Relaxed structures from a DFT study of these cases:
- interstitial H in Ti2AlN (P63/mmc)
- a neutral Al vacancy in Ti2AlN (P63/mmc)
- H trapped at a vacancy of Al in Ti2AlN (P63/mmc)
- a neutral N vacancy in Ti2AlN (P63/mmc)
- H trapped at a vacancy of N in Ti2AlN (P63/mmc)
- a neutral Ti vacancy in Ti2AlN (P63/mmc)
- H trapped at a vacancy of Ti in Ti2AlN (P63/mmc)
- H migration by the interstitial mechanism in Ti2AlN (P63/mmc)

They can include metastable forms, forms that only their symmetry keeps from distorting, and reference structures, such as a clean host or a free molecule. Many lattices were held, and may come from another functional. Learned potentials proposed many of the starting structures, and made any amorphous part.

A perfect crystal (Ti2AlN), loosely relaxed in PBEsol with the lattice free:
{"group": "P6_3/mmc", "cell": {"a": 2.964, "c": 13.543}, "sites": [["Al", "2d", "1/3", "2/3", 0.75], ["N", "2a", 0, 0, 0], ["Ti", "4f", "1/3", "2/3", 0.085]]}

A perfect crystal (Ti2AlN), loosely relaxed in RPBE with the lattice free:
{"group": "P6_3/mmc", "cell": {"a": 3.013, "c": 13.74}, "sites": [["Al", "2d", "1/3", "2/3", 0.75], ["N", "2a", 0, 0, 0], ["Ti", "4f", "1/3", "2/3", 0.0853]]}

A perfect crystal (Ti2AlN), loosely relaxed in r2SCAN+rVV10 with the lattice free:
{"group": "P6_3/mmc", "cell": {"a": 2.974, "c": 13.604}, "sites": [["Al", "2d", "1/3", "2/3", 0.75], ["N", "2a", 0, 0, 0], ["Ti", "4f", "1/3", "2/3", 0.086]]}

A perfect crystal (Ti2AlN), loosely relaxed in r2SCAN with the lattice free:
{"group": "P6_3/mmc", "cell": {"a": 2.98, "c": 13.622}, "sites": [["Al", "2d", "1/3", "2/3", 0.75], ["N", "2a", 0, 0, 0], ["Ti", "4f", "1/3", "2/3", 0.086]]}

A supercell (32 Al, 1 H, 32 N and 64 Ti atoms), relaxed in r2SCAN:
129
Lattice="-5.9597 -10.3225 0 -11.9194 0 0 0 0 -13.6221" pbc="T T T"
N -16.387 -7.741 -13.606
N -7.452 -7.741 -13.607
N -5.961 -5.154 -13.609
N -11.92 -0.003 -13.607
N -8.933 -0.005 -13.609
N -2.988 -0.005 -13.608
Ti -11.923 -8.605 -12.45
Ti -13.412 -6.024 -12.451
Ti -10.435 -6.024 -12.451
Ti -11.924 -3.444 -12.451
Ti -8.944 -3.444 -12.45
Ti -2.984 -3.443 -12.45
Ti -14.9 -8.604 -12.447
Ti -8.948 -8.604 -12.447
Ti -5.965 -8.605 -12.432
Ti -7.457 -6.021 -12.447
Ti -4.472 -6.021 -12.447
Ti -5.964 -3.441 -12.448
Ti -10.433 -0.867 -12.447
Ti -7.451 -0.864 -12.448
Ti -4.476 -0.864 -12.448
Ti -1.496 -0.866 -12.447
Al -16.386 -9.466 -10.216
Al -13.407 -9.465 -10.217
Al -10.433 -9.465 -10.217
Al -7.456 -9.466 -10.216
Al -14.897 -6.881 -10.217
Al -11.919 -6.882 -10.217
Al -8.943 -6.881 -10.217
Al -5.961 -6.877 -10.216
Al -13.41 -4.301 -10.217
Al -10.43 -4.302 -10.217
Al -7.452 -4.298 -10.217
Al -4.47 -4.298 -10.217
Al -11.92 -1.724 -10.217
Al -8.938 -1.724 -10.217
Al -5.96 -1.721 -10.216
Al -2.984 -1.723 -10.217
Ti -14.9 -8.604 -7.986
Ti -11.923 -8.605 -7.983
Ti -8.947 -8.604 -7.987
Ti -5.964 -8.605 -7.99
Ti -13.412 -6.024 -7.983
Ti -10.434 -6.024 -7.983
Ti -7.456 -6.022 -7.987
Ti -4.472 -6.022 -7.986
Ti -11.924 -3.444 -7.983
Ti -8.944 -3.444 -7.983
Ti -5.964 -3.442 -7.984
Ti -2.984 -3.443 -7.983
Ti -10.433 -0.866 -7.987
Ti -7.452 -0.864 -7.984
Ti -4.475 -0.864 -7.984
Ti -1.495 -0.866 -7.987
N -13.409 -7.742 -6.813
N -10.431 -7.742 -6.812
N -7.451 -7.742 -6.821
N -4.47 -7.742 -6.821
N -11.92 -5.162 -6.811
N -8.941 -5.161 -6.812
N -5.96 -5.157 -6.819
N -2.98 -5.161 -6.813
N -10.43 -2.582 -6.812
N -7.45 -2.581 -6.812
N -4.47 -2.581 -6.812
N -1.491 -2.582 -6.812
N -8.936 -0.003 -6.819
N -5.96 -0.001 -6.812
N -2.984 -0.003 -6.819
N -0.001 -0.002 -6.821
Ti -16.38 -9.465 -5.654
Ti -7.454 -9.465 -5.654
Ti -5.957 -6.872 -5.654
Ti -13.407 -9.461 -5.64
Ti -10.426 -9.461 -5.64
Ti -14.897 -6.881 -5.643
Ti -11.917 -6.881 -5.64
Ti -8.936 -6.881 -5.643
Ti -13.407 -4.3 -5.64
Ti -10.427 -4.3 -5.639
Ti -7.446 -4.3 -5.64
Ti -4.467 -4.3 -5.64
Ti -11.917 -1.718 -5.643
Ti -8.936 -1.719 -5.64
Ti -5.957 -1.719 -5.64
Ti -2.977 -1.719 -5.64
Al -5.96 -8.603 -3.556
Al -14.895 -8.602 -3.408
Al -11.92 -8.604 -3.405
Al -8.945 -8.602 -3.408
Al -13.411 -6.023 -3.406
Al -10.431 -6.024 -3.406
Al -7.454 -6.019 -3.408
Al -4.467 -6.018 -3.408
Al -11.921 -3.441 -3.406
Al -8.939 -3.441 -3.405
Al -5.959 -3.44 -3.406
Al -2.982 -3.441 -3.405
Al -10.429 -0.866 -3.408
Al -7.448 -0.86 -3.406
Al -4.471 -0.861 -3.406
Al -1.493 -0.865 -3.408
H -5.96 -8.602 -1.852
Ti -16.372 -9.468 -1.163
Ti -13.408 -9.462 -1.171
Ti -10.425 -9.462 -1.171
Ti -7.461 -9.469 -1.163
Ti -14.898 -6.881 -1.171
Ti -11.917 -6.881 -1.172
Ti -8.935 -6.881 -1.171
Ti -5.957 -6.864 -1.163
Ti -13.407 -4.3 -1.172
Ti -10.427 -4.3 -1.172
Ti -7.445 -4.3 -1.171
Ti -4.468 -4.301 -1.172
Ti -11.917 -1.717 -1.171
Ti -8.937 -1.717 -1.171
Ti -5.957 -1.719 -1.171
Ti -2.977 -1.718 -1.171
N -13.41 -7.743 0
N -10.43 -7.743 0
N -11.92 -5.162 -0.001
N -8.94 -5.161 0
N -2.981 -5.162 0
N -10.43 -2.581 0
N -7.451 -2.582 0
N -4.47 -2.582 0.001
N -1.491 -2.582 0
N -5.961 -0.001 0.001

A supercell (32 Al, 1 H, 32 N and 64 Ti atoms), relaxed in r2SCAN:
129
Lattice="-5.9597 -10.3225 0 -11.9194 0 0 0 0 -13.6221" pbc="T T T"
N -5.96 -5.159 -13.614
N -7.448 -2.582 -13.614
N -4.473 -2.582 -13.614
Ti -14.902 -8.604 -12.453
Ti -11.923 -8.603 -12.453
Ti -8.944 -8.604 -12.454
Ti -5.963 -8.604 -12.454
Ti -13.412 -6.024 -12.453
Ti -10.434 -6.024 -12.453
Ti -11.924 -3.444 -12.454
Ti -10.434 -0.862 -12.454
Ti -1.493 -0.862 -12.454
Ti -7.456 -6.023 -12.448
Ti -4.472 -6.023 -12.448
Ti -8.944 -3.445 -12.448
Ti -5.964 -3.443 -12.447
Ti -2.983 -3.445 -12.448
Ti -7.452 -0.861 -12.448
Ti -4.475 -0.861 -12.448
Al -16.39 -9.463 -10.22
Al -13.409 -9.46 -10.217
Al -10.43 -9.46 -10.217
Al -7.451 -9.463 -10.22
Al -14.898 -6.882 -10.217
Al -11.919 -6.881 -10.219
Al -8.943 -6.882 -10.216
Al -5.96 -6.878 -10.219
Al -13.408 -4.302 -10.217
Al -10.432 -4.303 -10.216
Al -7.449 -4.3 -10.216
Al -4.471 -4.299 -10.217
Al -11.921 -1.721 -10.22
Al -8.937 -1.723 -10.219
Al -5.959 -1.722 -10.217
Al -2.984 -1.722 -10.219
Ti -14.905 -8.605 -7.982
Ti -11.923 -8.603 -7.983
Ti -8.942 -8.604 -7.983
Ti -5.965 -8.598 -7.992
Ti -13.412 -6.024 -7.983
Ti -10.434 -6.024 -7.983
Ti -7.454 -6.021 -7.984
Ti -4.473 -6.021 -7.984
Ti -11.923 -3.442 -7.983
Ti -8.942 -3.445 -7.985
Ti -5.962 -3.442 -7.983
Ti -2.984 -3.444 -7.985
Ti -10.428 -0.867 -7.992
Ti -7.451 -0.862 -7.984
Ti -4.475 -0.862 -7.985
Ti -1.5 -0.866 -7.993
N -0.002 -0.001 -6.889
N -11.92 -10.321 -6.811
N -13.412 -7.743 -6.811
N -10.428 -7.743 -6.811
N -7.449 -7.744 -6.812
N -4.471 -7.744 -6.812
N -11.92 -5.159 -6.811
N -8.941 -5.162 -6.81
N -5.96 -5.161 -6.815
N -2.979 -5.162 -6.811
N -10.431 -2.579 -6.812
N -7.45 -2.581 -6.815
N -4.471 -2.581 -6.814
N -1.488 -2.579 -6.812
N -8.942 0.001 -6.812
N -2.978 0.001 -6.812
Ti -16.41 -9.474 -5.623
Ti -13.412 -9.462 -5.641
Ti -10.421 -9.462 -5.641
Ti -7.424 -9.474 -5.622
Ti -14.9 -6.884 -5.641
Ti -11.916 -6.88 -5.642
Ti -8.933 -6.884 -5.641
Ti -5.957 -6.883 -5.645
Ti -13.405 -4.294 -5.641
Ti -10.428 -4.293 -5.641
Ti -7.446 -4.298 -5.643
Ti -4.467 -4.299 -5.642
Ti -11.917 -1.692 -5.622
Ti -8.94 -1.717 -5.645
Ti -5.957 -1.719 -5.642
Ti -2.974 -1.717 -5.646
H -17.872 -10.318 -4.554
Al -14.901 -8.603 -3.41
Al -11.92 -8.602 -3.408
Al -8.94 -8.603 -3.409
Al -5.959 -8.523 -3.377
Al -13.41 -6.022 -3.408
Al -10.43 -6.022 -3.408
Al -7.449 -6.013 -3.406
Al -4.469 -6.012 -3.406
Al -11.921 -3.44 -3.409
Al -8.932 -3.444 -3.406
Al -5.959 -3.44 -3.406
Al -2.988 -3.445 -3.406
Al -10.361 -0.899 -3.377
Al -7.442 -0.864 -3.406
Al -4.478 -0.864 -3.406
Al -1.56 -0.9 -3.378
Ti -16.389 -9.462 -1.18
Ti -13.409 -9.462 -1.175
Ti -10.425 -9.462 -1.175
Ti -7.445 -9.461 -1.181
Ti -14.899 -6.88 -1.175
Ti -11.916 -6.88 -1.175
Ti -8.934 -6.881 -1.174
Ti -5.957 -6.869 -1.161
Ti -13.407 -4.297 -1.175
Ti -10.426 -4.296 -1.174
Ti -7.445 -4.298 -1.168
Ti -4.468 -4.298 -1.169
Ti -11.916 -1.716 -1.18
Ti -8.927 -1.724 -1.161
Ti -5.957 -1.72 -1.169
Ti -2.986 -1.724 -1.161
N -13.41 -7.742 -0.004
N -10.43 -7.742 -0.003
N -7.45 -7.742 0.001
N -4.47 -7.742 0.001
N -11.92 -5.161 -0.003
N -8.941 -5.162 -0.001
N -2.979 -5.162 -0.001
N -10.43 -2.58 0.001
N -1.49 -2.58 0
N -8.94 0 0.001
N -5.96 0.001 -0.001
N -2.98 0 0
N 0 0 -0.006

A supercell (32 Al, 1 H, 32 N and 64 Ti atoms), relaxed in r2SCAN:
129
Lattice="-5.9597 -10.3225 0 -11.9194 0 0 0 0 -13.6221" pbc="T T T"
N -5.96 -10.315 -13.608
N -7.444 -7.746 -13.608
N -4.477 -7.746 -13.608
Ti -11.923 -8.602 -12.458
Ti -8.945 -3.444 -12.459
Ti -2.982 -3.444 -12.458
Ti -14.899 -8.604 -12.45
Ti -8.947 -8.604 -12.45
Ti -5.964 -8.604 -12.378
Ti -13.414 -6.024 -12.45
Ti -10.433 -6.024 -12.45
Ti -7.456 -6.021 -12.45
Ti -4.471 -6.021 -12.45
Ti -11.924 -3.443 -12.45
Ti -5.963 -3.445 -12.447
Ti -10.432 -0.866 -12.45
Ti -7.455 -0.861 -12.447
Ti -4.472 -0.861 -12.447
Ti -1.495 -0.866 -12.45
Al -16.207 -9.566 -10.216
Al -7.634 -9.568 -10.216
Al -13.371 -9.453 -10.216
Al -10.469 -9.454 -10.216
H -5.967 -8.607 -10.209
Al -14.911 -6.888 -10.216
Al -11.92 -6.88 -10.216
Al -8.93 -6.889 -10.216
Al -5.958 -6.673 -10.216
Al -13.408 -4.303 -10.216
Al -10.433 -4.303 -10.216
Al -7.476 -4.271 -10.216
Al -4.442 -4.272 -10.216
Al -8.927 -1.758 -10.216
Al -2.992 -1.759 -10.216
Al -11.921 -1.708 -10.216
Al -5.957 -1.719 -10.216
Ti -5.964 -8.605 -8.056
Ti -14.899 -8.604 -7.983
Ti -11.923 -8.602 -7.975
Ti -8.947 -8.604 -7.983
Ti -13.414 -6.024 -7.982
Ti -10.433 -6.024 -7.983
Ti -7.456 -6.021 -7.982
Ti -4.471 -6.021 -7.982
Ti -11.924 -3.442 -7.983
Ti -8.945 -3.444 -7.974
Ti -5.963 -3.445 -7.986
Ti -2.982 -3.444 -7.975
Ti -10.432 -0.866 -7.982
Ti -7.455 -0.861 -7.986
Ti -4.472 -0.861 -7.985
Ti -1.496 -0.866 -7.983
N -5.96 -10.315 -6.824
N -13.409 -7.741 -6.806
N -10.431 -7.741 -6.806
N -7.443 -7.746 -6.824
N -4.477 -7.746 -6.825
N -11.92 -5.161 -6.811
N -8.942 -5.162 -6.806
N -5.96 -5.161 -6.81
N -2.979 -5.162 -6.806
N -10.431 -2.582 -6.806
N -7.45 -2.581 -6.809
N -4.471 -2.581 -6.809
N -1.49 -2.582 -6.806
N -8.94 0 -6.81
N -5.96 -0.001 -6.809
N -2.98 0 -6.81
Ti -16.392 -9.457 -5.652
Ti -7.441 -9.457 -5.653
Ti -5.957 -6.887 -5.652
Ti -13.408 -9.461 -5.637
Ti -10.425 -9.461 -5.637
Ti -14.899 -6.881 -5.64
Ti -11.917 -6.878 -5.636
Ti -8.934 -6.881 -5.641
Ti -13.405 -4.301 -5.636
Ti -10.428 -4.3 -5.636
Ti -7.445 -4.3 -5.637
Ti -4.468 -4.3 -5.637
Ti -11.916 -1.716 -5.641
Ti -8.937 -1.717 -5.637
Ti -5.957 -1.719 -5.64
Ti -2.977 -1.717 -5.637
Al -14.907 -8.603 -3.405
Al -11.921 -8.601 -3.405
Al -8.933 -8.602 -3.405
Al -5.959 -8.601 -3.405
Al -13.413 -6.024 -3.405
Al -10.428 -6.023 -3.405
Al -7.446 -6.027 -3.405
Al -4.475 -6.028 -3.405
Al -11.92 -3.438 -3.405
Al -8.941 -3.442 -3.405
Al -5.96 -3.44 -3.405
Al -2.98 -3.443 -3.405
Al -10.432 -0.854 -3.405
Al -7.449 -0.861 -3.405
Al -4.472 -0.861 -3.405
Al -1.487 -0.855 -3.405
Ti -16.392 -9.457 -1.159
Ti -13.408 -9.461 -1.173
Ti -10.425 -9.461 -1.173
Ti -7.441 -9.457 -1.157
Ti -14.899 -6.881 -1.17
Ti -11.917 -6.878 -1.174
Ti -8.934 -6.881 -1.169
Ti -5.957 -6.886 -1.159
Ti -13.405 -4.301 -1.174
Ti -10.428 -4.3 -1.174
Ti -7.445 -4.3 -1.173
Ti -4.468 -4.3 -1.173
Ti -11.916 -1.716 -1.169
Ti -8.937 -1.717 -1.173
Ti -5.957 -1.719 -1.17
Ti -2.977 -1.717 -1.173
N -13.409 -7.741 -0.004
N -10.431 -7.741 -0.004
N -14.898 -5.162 -0.004
N -11.92 -5.161 0.001
N -8.942 -5.162 -0.004
N -5.96 -5.161 0
N -13.409 -2.582 -0.004
N -10.431 -2.582 -0.004
N -7.45 -2.581 -0.001
N -4.471 -2.581 -0.002
N -8.94 0 0
N -5.96 -0.001 -0.002
N -2.98 0 0

A supercell (31 Al, 32 N and 64 Ti atoms), relaxed in r2SCAN:
127
Lattice="-5.9597 -10.3225 0 -11.9194 0 0 0 0 -13.6221" pbc="T T T"
Ti -14.903 -8.605 -12.451
Ti -11.922 -8.604 -12.451
Ti -8.942 -8.606 -12.456
Ti -5.963 -8.606 -12.455
Ti -13.412 -6.023 -12.451
Ti -10.432 -6.023 -12.452
Ti -7.453 -6.026 -12.453
Ti -4.473 -6.024 -12.452
Ti -11.924 -3.441 -12.456
Ti -8.945 -3.441 -12.453
Ti -5.961 -3.442 -12.454
Ti -2.982 -3.442 -12.457
Ti -10.434 -0.861 -12.455
Ti -7.453 -0.862 -12.452
Ti -4.472 -0.861 -12.457
Ti -1.493 -0.862 -12.461
Al -16.391 -9.464 -10.217
Al -13.411 -9.462 -10.217
Al -10.428 -9.464 -10.217
Al -7.451 -9.464 -10.217
Al -14.9 -6.883 -10.217
Al -11.921 -6.883 -10.217
Al -8.941 -6.888 -10.217
Al -5.96 -6.886 -10.217
Al -13.409 -4.299 -10.217
Al -10.435 -4.3 -10.217
Al -7.451 -4.302 -10.217
Al -4.468 -4.302 -10.217
Al -11.922 -1.72 -10.217
Al -8.944 -1.719 -10.217
Al -5.96 -1.718 -10.217
Al -2.979 -1.72 -10.217
Ti -14.903 -8.605 -7.982
Ti -11.922 -8.604 -7.982
Ti -8.942 -8.606 -7.978
Ti -5.963 -8.606 -7.979
Ti -13.412 -6.023 -7.982
Ti -10.432 -6.023 -7.981
Ti -7.453 -6.027 -7.98
Ti -4.473 -6.024 -7.982
Ti -11.924 -3.441 -7.978
Ti -8.945 -3.441 -7.98
Ti -5.961 -3.442 -7.98
Ti -2.982 -3.442 -7.977
Ti -10.434 -0.861 -7.979
Ti -7.453 -0.862 -7.981
Ti -4.472 -0.861 -7.977
Ti -1.493 -0.862 -7.973
N -7.45 -7.754 -6.794
N -13.41 -7.742 -6.812
N -10.43 -7.743 -6.811
N -4.47 -7.743 -6.81
N -11.92 -5.162 -6.811
N -8.94 -5.162 -6.812
N -5.96 -5.161 -6.811
N -2.98 -5.162 -6.811
N -13.41 -2.585 -6.804
N -10.44 -2.575 -6.794
N -7.45 -2.581 -6.811
N -4.46 -2.575 -6.793
N -8.94 0 -6.81
N -5.96 0 -6.811
N -2.983 0.001 -6.803
N 0.002 0.001 -6.804
Ti -16.385 -9.46 -5.639
Ti -13.406 -9.46 -5.643
Ti -10.43 -9.459 -5.639
Ti -7.448 -9.461 -5.643
Ti -14.896 -6.88 -5.643
Ti -11.918 -6.881 -5.642
Ti -8.943 -6.876 -5.638
Ti -5.953 -6.875 -5.639
Ti -13.407 -4.303 -5.638
Ti -10.426 -4.308 -5.638
Ti -7.448 -4.3 -5.641
Ti -4.47 -4.307 -5.639
Ti -11.917 -1.72 -5.643
Ti -8.93 -1.718 -5.639
Ti -5.965 -1.718 -5.639
Ti -2.976 -1.718 -5.641
Al -14.901 -8.604 -3.406
Al -11.914 -8.604 -3.406
Al -8.926 -8.628 -3.406
Al -5.975 -8.626 -3.406
Al -13.408 -6.017 -3.406
Al -10.438 -6.026 -3.406
Al -7.449 -6.022 -3.406
Al -4.463 -6.026 -3.406
Al -11.935 -3.416 -3.406
Al -8.94 -3.441 -3.406
Al -5.962 -3.443 -3.406
Al -2.966 -3.418 -3.406
Al -10.458 -0.861 -3.406
Al -7.45 -0.853 -3.406
Al -4.443 -0.86 -3.406
Ti -16.385 -9.46 -1.173
Ti -13.407 -9.46 -1.169
Ti -10.43 -9.459 -1.173
Ti -7.448 -9.461 -1.169
Ti -14.896 -6.88 -1.169
Ti -11.918 -6.881 -1.17
Ti -8.943 -6.876 -1.174
Ti -5.953 -6.875 -1.172
Ti -13.407 -4.303 -1.173
Ti -10.426 -4.308 -1.174
Ti -7.448 -4.3 -1.171
Ti -4.47 -4.307 -1.173
Ti -11.917 -1.72 -1.169
Ti -8.93 -1.718 -1.172
Ti -5.965 -1.717 -1.173
Ti -2.976 -1.718 -1.17
N -7.45 -7.754 -0.018
N -13.41 -7.742 0.001
N -10.43 -7.743 -0.001
N -4.47 -7.743 -0.001
N -11.92 -5.162 -0.001
N -8.94 -5.162 0
N -5.96 -5.161 0
N -2.98 -5.162 -0.001
N -13.41 -2.584 -0.008
N -10.441 -2.575 -0.018
N -7.45 -2.581 0
N -4.46 -2.575 -0.019
N -8.94 0 -0.001
N -5.96 0 -0.001
N -2.983 0.001 -0.008
N 0.002 0.001 -0.007

A supercell (31 Al, 1 H, 32 N and 64 Ti atoms), relaxed in r2SCAN:
128
Lattice="-5.9597 -10.3225 0 -11.9194 0 0 0 0 -13.6221" pbc="T T T"
N -13.41 -7.742 -13.619
Ti -8.941 -8.605 -12.455
Ti -5.965 -8.604 -12.455
Ti -10.433 -6.023 -12.451
Ti -7.453 -6.026 -12.452
Ti -4.473 -6.024 -12.45
Ti -11.922 -3.442 -12.455
Ti -8.945 -3.442 -12.452
Ti -5.962 -3.442 -12.452
Ti -2.984 -3.442 -12.456
Ti -10.434 -0.864 -12.455
Ti -7.453 -0.862 -12.45
Ti -4.473 -0.864 -12.457
Ti -14.903 -8.604 -12.45
Ti -11.923 -8.605 -12.449
Ti -13.413 -6.024 -12.449
Ti -1.494 -0.862 -12.449
Al -16.392 -9.464 -10.217
Al -13.411 -9.461 -10.216
Al -10.427 -9.464 -10.217
Al -7.451 -9.46 -10.216
Al -14.899 -6.884 -10.216
Al -11.922 -6.883 -10.216
Al -8.943 -6.886 -10.217
Al -5.96 -6.885 -10.217
Al -13.41 -4.298 -10.217
Al -10.435 -4.302 -10.217
Al -7.451 -4.302 -10.216
Al -4.468 -4.303 -10.217
Al -11.918 -1.723 -10.216
Al -8.942 -1.719 -10.217
Al -5.96 -1.719 -10.217
Al -2.983 -1.722 -10.216
Ti -14.904 -8.605 -7.981
Ti -11.922 -8.604 -7.981
Ti -8.944 -8.606 -7.978
Ti -5.962 -8.605 -7.979
Ti -13.413 -6.023 -7.981
Ti -10.433 -6.024 -7.981
Ti -7.453 -6.027 -7.981
Ti -4.473 -6.024 -7.982
Ti -11.924 -3.443 -7.979
Ti -8.946 -3.441 -7.981
Ti -5.961 -3.442 -7.981
Ti -2.982 -3.444 -7.978
Ti -10.433 -0.86 -7.979
Ti -7.454 -0.862 -7.982
Ti -4.473 -0.861 -7.978
Ti -1.493 -0.862 -7.975
N -7.451 -7.753 -6.795
N -13.41 -7.742 -6.81
N -10.431 -7.743 -6.81
N -4.47 -7.743 -6.809
N -11.921 -5.162 -6.81
N -8.94 -5.162 -6.814
N -5.96 -5.162 -6.813
N -2.98 -5.162 -6.81
N -10.439 -2.576 -6.795
N -7.45 -2.581 -6.813
N -4.461 -2.576 -6.794
N -1.491 -2.584 -6.805
N -8.941 0 -6.809
N -5.96 0 -6.81
N -2.983 0 -6.805
N 0.001 0.001 -6.806
Ti -16.387 -9.461 -5.635
Ti -13.407 -9.461 -5.641
Ti -10.428 -9.461 -5.635
Ti -7.449 -9.458 -5.649
Ti -14.897 -6.88 -5.641
Ti -11.917 -6.88 -5.64
Ti -8.944 -6.875 -5.639
Ti -5.953 -6.874 -5.64
Ti -13.407 -4.3 -5.635
Ti -10.425 -4.308 -5.639
Ti -7.448 -4.3 -5.643
Ti -4.471 -4.308 -5.64
Ti -11.915 -1.722 -5.649
Ti -8.929 -1.718 -5.64
Ti -5.966 -1.718 -5.64
Ti -2.98 -1.72 -5.649
Al -14.899 -8.602 -3.404
Al -11.918 -8.603 -3.404
Al -8.927 -8.62 -3.409
Al -5.974 -8.617 -3.408
Al -13.409 -6.02 -3.404
Al -10.437 -6.026 -3.405
Al -7.449 -6.019 -3.407
Al -4.464 -6.026 -3.405
Al -11.929 -3.421 -3.408
Al -8.937 -3.442 -3.407
Al -5.965 -3.444 -3.407
Al -2.974 -3.424 -3.408
Al -10.45 -0.865 -3.408
Al -7.451 -0.853 -3.405
Al -4.452 -0.864 -3.408
H -1.489 -0.86 -2.063
Ti -16.382 -9.458 -1.171
Ti -13.406 -9.46 -1.168
Ti -10.432 -9.458 -1.171
Ti -7.448 -9.472 -1.174
Ti -14.896 -6.881 -1.168
Ti -11.918 -6.881 -1.169
Ti -8.939 -6.88 -1.172
Ti -5.956 -6.879 -1.171
Ti -13.407 -4.306 -1.171
Ti -10.428 -4.301 -1.172
Ti -7.448 -4.3 -1.17
Ti -4.467 -4.302 -1.171
Ti -11.927 -1.714 -1.173
Ti -8.935 -1.719 -1.171
Ti -5.959 -1.718 -1.171
Ti -2.966 -1.713 -1.175
N -17.876 -10.321 -0.002
N -8.944 -10.321 -0.004
N -10.43 -7.742 0
N -7.451 -7.74 -0.007
N -4.47 -7.742 0
N -11.92 -5.162 0
N -8.941 -5.162 -0.001
N -5.96 -5.162 0
N -2.981 -5.162 0
N -13.41 -2.586 -0.003
N -10.428 -2.583 -0.007
N -7.45 -2.581 0
N -4.472 -2.582 -0.008
N -8.94 -0.001 0
N -5.96 -0.001 0

A supercell (32 Al, 31 N and 64 Ti atoms), relaxed in r2SCAN:
127
Lattice="-5.9597 -10.3225 0 -11.9194 0 0 0 0 -13.6221" pbc="T T T"
N -13.409 -7.741 -13.616
N -10.429 -7.742 -13.616
N -11.92 -5.16 -13.616
Ti -14.918 -8.613 -12.459
Ti -11.922 -8.605 -12.452
Ti -8.924 -8.613 -12.459
Ti -13.414 -6.021 -12.452
Ti -10.429 -6.021 -12.453
Ti -7.448 -6.029 -12.454
Ti -4.474 -6.03 -12.457
Ti -11.921 -3.421 -12.459
Ti -8.945 -3.435 -12.454
Ti -5.962 -3.442 -12.454
Ti -2.979 -3.437 -12.454
Ti -7.459 -0.859 -12.456
Ti -4.466 -0.861 -12.454
Ti -5.958 -8.577 -12.432
Ti -10.407 -0.871 -12.432
Ti -1.523 -0.879 -12.43
Al -16.397 -9.467 -10.212
Al -13.419 -9.463 -10.218
Al -10.42 -9.463 -10.218
Al -7.443 -9.468 -10.212
Al -14.905 -6.889 -10.218
Al -11.92 -6.882 -10.217
Al -8.935 -6.889 -10.218
Al -5.961 -6.892 -10.217
Al -13.406 -4.293 -10.218
Al -10.434 -4.293 -10.218
Al -7.453 -4.303 -10.219
Al -4.468 -4.303 -10.219
Al -11.921 -1.711 -10.212
Al -8.949 -1.716 -10.217
Al -5.961 -1.718 -10.219
Al -2.973 -1.716 -10.214
Ti -14.901 -8.603 -7.98
Ti -11.922 -8.603 -7.983
Ti -8.944 -8.603 -7.98
Ti -5.963 -8.602 -7.984
Ti -13.412 -6.023 -7.983
Ti -10.432 -6.022 -7.982
Ti -7.453 -6.022 -7.984
Ti -4.472 -6.022 -7.983
Ti -11.922 -3.444 -7.98
Ti -8.942 -3.443 -7.984
Ti -5.962 -3.442 -7.983
Ti -2.983 -3.443 -7.983
Ti -10.431 -0.862 -7.984
Ti -7.452 -0.861 -7.983
Ti -4.474 -0.862 -7.983
Ti -1.494 -0.862 -7.983
N -13.408 -7.741 -6.811
N -10.43 -7.741 -6.811
N -7.45 -7.74 -6.812
N -4.469 -7.74 -6.811
N -11.919 -5.162 -6.811
N -8.94 -5.161 -6.811
N -5.96 -5.16 -6.812
N -2.98 -5.161 -6.811
N -10.429 -2.581 -6.812
N -7.449 -2.581 -6.812
N -4.471 -2.581 -6.812
N -1.491 -2.582 -6.811
N -8.938 0 -6.811
N -5.96 0 -6.811
N -2.981 0.001 -6.811
N 0 0 -6.812
Ti -16.385 -9.46 -5.64
Ti -13.405 -9.46 -5.64
Ti -10.427 -9.46 -5.64
Ti -7.448 -9.46 -5.639
Ti -14.896 -6.879 -5.64
Ti -11.917 -6.88 -5.639
Ti -8.937 -6.879 -5.639
Ti -5.957 -6.878 -5.643
Ti -13.407 -4.3 -5.64
Ti -10.427 -4.3 -5.639
Ti -7.447 -4.299 -5.641
Ti -4.467 -4.299 -5.64
Ti -11.916 -1.719 -5.639
Ti -8.935 -1.719 -5.643
Ti -5.957 -1.719 -5.64
Ti -2.978 -1.719 -5.643
Al -14.906 -8.606 -3.408
Al -11.918 -8.604 -3.404
Al -8.93 -8.606 -3.406
Al -5.958 -8.61 -3.411
Al -13.411 -6.019 -3.404
Al -10.425 -6.019 -3.404
Al -7.445 -6.029 -3.405
Al -4.473 -6.029 -3.405
Al -11.919 -3.429 -3.406
Al -8.944 -3.433 -3.405
Al -5.959 -3.44 -3.406
Al -2.974 -3.433 -3.405
Al -10.436 -0.854 -3.411
Al -7.459 -0.859 -3.405
Al -4.46 -0.859 -3.405
Al -1.482 -0.855 -3.411
Ti -13.413 -9.461 -1.168
Ti -10.42 -9.463 -1.167
Ti -7.472 -9.45 -1.191
Ti -16.356 -9.443 -1.193
Ti -14.9 -6.885 -1.168
Ti -11.917 -6.88 -1.168
Ti -8.933 -6.887 -1.168
Ti -5.957 -6.9 -1.164
Ti -13.406 -4.292 -1.166
Ti -10.431 -4.293 -1.168
Ti -7.45 -4.301 -1.169
Ti -4.466 -4.3 -1.171
Ti -11.921 -1.744 -1.191
Ti -8.955 -1.709 -1.164
Ti -5.957 -1.717 -1.17
Ti -2.961 -1.709 -1.164
N -7.451 -7.739 0
N -4.467 -7.737 -0.002
N -8.94 -5.161 0
N -5.959 -5.162 -0.006
N -2.98 -5.161 0
N -10.428 -2.582 0
N -7.45 -2.58 -0.006
N -4.47 -2.581 -0.006
N -1.493 -2.585 0.001
N -8.934 0.001 -0.002
N -5.96 0 0
N -2.985 0 0.001
